Relaxed crystal structures

Ba2LaPN4 (P21/m), relaxed in r2SCAN:
{"group": "P2_1/m", "cell": {"a": 7.766, "b": 5.942, "c": 6.721, "beta": 76.95}, "sites": [["La", "2e", 0.089, 0.25, 0.1013], ["P", "2e", 0.2375, 0.25, 0.6437], ["Ba", "2e", 0.8284, 0.25, 0.6039], ["Ba", "2e", 0.5648, 0.25, 0.2595], ["N", "2e", 0.4433, 0.25, 0.6687], ["N", "2e", 0.2133, 0.25, 0.4033], ["N", "4f", 0.1257, 0.4742, 0.7625]]}

Cs2LaGaTe4 (C2/m), relaxed in r2SCAN:
{"group": "C2/m", "cell": {"a": 10.009, "b": 12.769, "c": 11.267, "beta": 90.33}, "sites": [["Cs", "4g", 0, 0.211, 0], ["Cs", "4i", 0.4047, 0, 0.2811], ["La", "4h", 0, 0.1789, 0.5], ["Ga", "4i", 0.2169, 0, 0.7526], ["Te", "4i", 0.9586, 0, 0.6973], ["Te", "4i", 0.2846, 0, 0.9681], ["Te", "8j", 0.2098, 0.3267, 0.3603]]}

Tl2LaAgTe3 (Cmcm), relaxed in r2SCAN:
{"group": "Cmcm", "cell": {"a": 4.518, "b": 19.547, "c": 12.216}, "sites": [["Tl", "8f", 0, 0.1934, 0.1009], ["La", "4a", 0, 0, 0], ["Ag", "4c", 0, 0.4594, 0.25], ["Te", "8f", 0, 0.3837, 0.0502], ["Te", "4c", 0, 0.0482, 0.25]]}

CsLa2AgHgTe5 (P21/c), relaxed in r2SCAN:
{"group": "P2_1/c", "cell": {"a": 8.474, "b": 19.421, "c": 9.479, "beta": 106.32}, "sites": [["Cs", "4e", 0.876, 0.2502, 0.9685], ["La", "4e", 0.6142, 0.5933, 0.9054], ["La", "4e", 0.6132, 0.5923, 0.4017], ["Ag", "4e", 0.3176, 0.2582, 0.8287], ["Hg", "4e", 0.1392, 0.5307, 0.7834], ["Te", "4e", 0.4968, 0.2492, 0.1236], ["Te", "4e", 0.6577, 0.0708, 0.9121], ["Te", "4e", 0.6611, 0.0704, 0.4176], ["Te", "4e", 0.1246, 0.1251, 0.7829], ["Te", "4e", 0.1156, 0.1167, 0.2756]]}

SrLaAuTe3 (Pnma), relaxed in r2SCAN:
{"group": "Pnma", "cell": {"a": 11.838, "b": 4.483, "c": 14.905}, "sites": [["Sr", "4c", 0.7787, 0.25, 0.9917], ["La", "4c", 0.024, 0.25, 0.7444], ["Au", "4c", 0.2415, 0.25, 0.2224], ["Te", "4c", 0.0477, 0.25, 0.1093], ["Te", "4c", 0.4111, 0.25, 0.0977], ["Te", "4c", 0.2705, 0.25, 0.8387]]}

Tl2La4Ag4Te9 (C2/m), relaxed in r2SCAN:
{"group": "C2/m", "cell": {"a": 15.782, "b": 4.657, "c": 18.347, "beta": 109.49}, "sites": [["Tl", "4i", 0.5335, 0, 0.2639], ["La", "4i", 0.7329, 0, 0.1073], ["La", "4i", 0.845, 0, 0.4435], ["Ag", "4i", 0.2709, 0, 0.2732], ["Ag", "4i", 0.0783, 0, 0.9768], ["Te", "4i", 0.8739, 0, 0.2793], ["Te", "4i", 0.1073, 0, 0.1382], ["Te", "4i", 0.364, 0, 0.0792], ["Te", "4i", 0.1944, 0, 0.3926], ["Te", "2d", 0.5, 0, 0.5]]}

Tl2La2Ag4ThTe8 (C2/m), relaxed in r2SCAN:
{"group": "C2/m", "cell": {"a": 15.908, "b": 4.618, "c": 18.55, "beta": 124.76}, "sites": [["Tl", "4i", 0.6326, 0, 0.3002], ["La", "4i", 0.7717, 0, 0.1213], ["Th", "2c", 0, 0, 0.5], ["Ag", "4i", 0.3677, 0, 0.3125], ["Ag", "4i", 0.0688, 0, 0.9732], ["Te", "4i", 0.9746, 0, 0.3178], ["Te", "4i", 0.1574, 0, 0.1562], ["Te", "4i", 0.393, 0, 0.0905], ["Te", "4i", 0.3376, 0, 0.4463]]}

La4Ag3AuTe8 (P1), relaxed in r2SCAN:
{"group": "P1", "cell": {"a": 7.381, "b": 8.224, "c": 8.028, "alpha": 90.27, "beta": 96.21, "gamma": 90.01}, "sites": [["La", "1a", 0.3003, 0.0458, 0.9496], ["La", "1a", 0.6931, 0.5442, 0.0465], ["La", "1a", 0.6957, 0.9598, 0.5463], ["La", "1a", 0.3007, 0.4625, 0.454], ["Ag", "1a", 0.0619, 0.6568, 0.7833], ["Ag", "1a", 0.9284, 0.1626, 0.2087], ["Ag", "1a", 0.0598, 0.834, 0.2825], ["Au", "1a", 0.938, 0.3164, 0.7251], ["Te", "1a", 0.1071, 0.3986, 0.0387], ["Te", "1a", 0.8881, 0.8958, 0.9567], ["Te", "1a", 0.8853, 0.6047, 0.4579], ["Te", "1a", 0.1103, 0.1072, 0.5348], ["Te", "1a", 0.5691, 0.2779, 0.748], ["Te", "1a", 0.4267, 0.7778, 0.2482], ["Te", "1a", 0.428, 0.729, 0.7486], ["Te", "1a", 0.5647, 0.2284, 0.2494]]}
